Relaxed point defects in MgB4 (Pnma)

Each is one defect in a periodic cell, named by the atoms that it adds and removes. Nearby atoms may have rearranged, and its site needn't be the most stable one. Unless it was free, the lattice is the bulk crystal's, which may come from another functional.

One B vacancy (B95Mg24, net moment 0.9 μB), relaxed in r2SCAN+rVV10:
119
Lattice="0 -8.7551 7.3964 5.472 13.1326 0 0 26.2653 0" pbc="T T T"
B 3.444 10.672 0.439
B 3.457 13.362 0.447
B 3.482 26.511 0.441
B 3.452 9 0.459
B 3.467 15.04 0.465
B 3.465 17.747 0.475
B 3.458 19.436 0.471
B 3.462 22.136 0.469
B 3.474 23.815 0.451
B 3.474 28.189 0.459
B 3.454 30.888 0.478
B 3.464 32.571 0.463
Mg 0.22 5.485 0.997
Mg 0.248 9.833 1.033
Mg 0.252 14.213 1.017
Mg 0.234 18.594 1.023
Mg 0.227 23.02 1.043
B 2.446 7.652 1.088
B 2.434 12.025 1.075
B 4.237 12.001 1.107
B 2.443 16.398 1.091
B 4.253 16.379 1.139
B 2.449 20.795 1.104
B 4.266 20.787 1.121
B 2.456 25.178 1.058
B 4.267 25.16 1.116
B 2.456 29.519 1.106
B 4.264 29.542 1.127
B 4.26 33.926 1.129
Mg 0.292 0.847 1.181
B 1.464 25.192 2.451
B 1.515 3.216 2.576
B 1.53 7.646 2.566
B 1.52 12.033 2.563
B 5.157 12.058 2.584
B 1.519 16.412 2.562
B 5.166 16.375 2.615
B 1.53 20.814 2.581
B 5.19 20.792 2.597
B 5.178 25.159 2.602
B 5.182 29.545 2.603
B 5.186 33.948 2.608
Mg 2.973 5.52 2.667
Mg 3.01 9.905 2.666
Mg 2.989 14.184 2.672
Mg 2.97 18.628 2.668
Mg 2.97 23.039 2.668
Mg 2.977 27.34 2.679
B 0.676 4.602 3.205
B 0.727 6.293 3.215
B 0.742 9.001 3.236
B 0.734 10.684 3.236
B 0.722 13.381 3.227
B 0.726 15.064 3.231
B 0.729 17.769 3.227
B 0.726 19.458 3.234
B 0.726 23.895 3.247
B 0.748 22.169 3.261
B 0.789 2.016 3.481
B 4.674 12.914 4.102
B 4.749 6.833 4.162
B 4.754 8.518 4.174
B 4.731 11.239 4.152
B 4.687 15.593 4.192
B 4.707 17.267 4.156
B 4.748 19.95 4.151
B 4.757 21.629 4.157
B 4.74 24.322 4.165
B 4.744 26.003 4.161
B 4.743 28.705 4.159
B 4.748 30.394 4.154
Mg 2.545 3.312 4.741
Mg 2.503 7.699 4.722
Mg 2.484 12.043 4.735
Mg 2.482 16.432 4.705
Mg 2.498 20.823 4.733
Mg 2.456 25.204 4.698
B 0.287 -3.26 4.796
B 0.252 1.135 4.807
B 0.28 5.455 4.777
B 3.942 5.478 4.817
B 0.291 9.845 4.793
B 3.953 9.863 4.838
B 0.285 14.218 4.79
B 3.923 14.228 4.836
B 0.287 18.607 4.794
B 3.93 18.624 4.811
B 3.947 22.968 4.829
B 3.94 27.355 4.824
B 1.208 -3.287 6.267
B 1.186 1.08 6.272
B 3.005 1.08 6.293
B 1.205 5.461 6.254
B 3.019 5.463 6.296
B 1.21 9.841 6.273
B 3.024 9.848 6.31
Mg 5.205 12.106 6.323
B 1.204 14.219 6.272
B 3.017 14.21 6.31
B 1.197 18.594 6.292
B 3.02 18.608 6.29
B 3.02 22.967 6.309
Mg 5.232 7.557 6.406
Mg 5.234 16.379 6.354
Mg 5.233 20.779 6.367
Mg 5.219 25.172 6.375
Mg 5.237 29.543 6.363
B 2.002 -1.944 6.929
B 1.997 -0.267 6.927
B 1.996 2.428 6.92
B 1.994 4.109 6.92
B 2.006 6.807 6.924
B 2.012 8.49 6.933
B 2 11.19 6.945
B 1.998 12.872 6.946
B 2.019 15.57 6.909
B 2.027 17.245 6.903
B 2.007 19.939 6.941
B 1.992 21.621 6.945
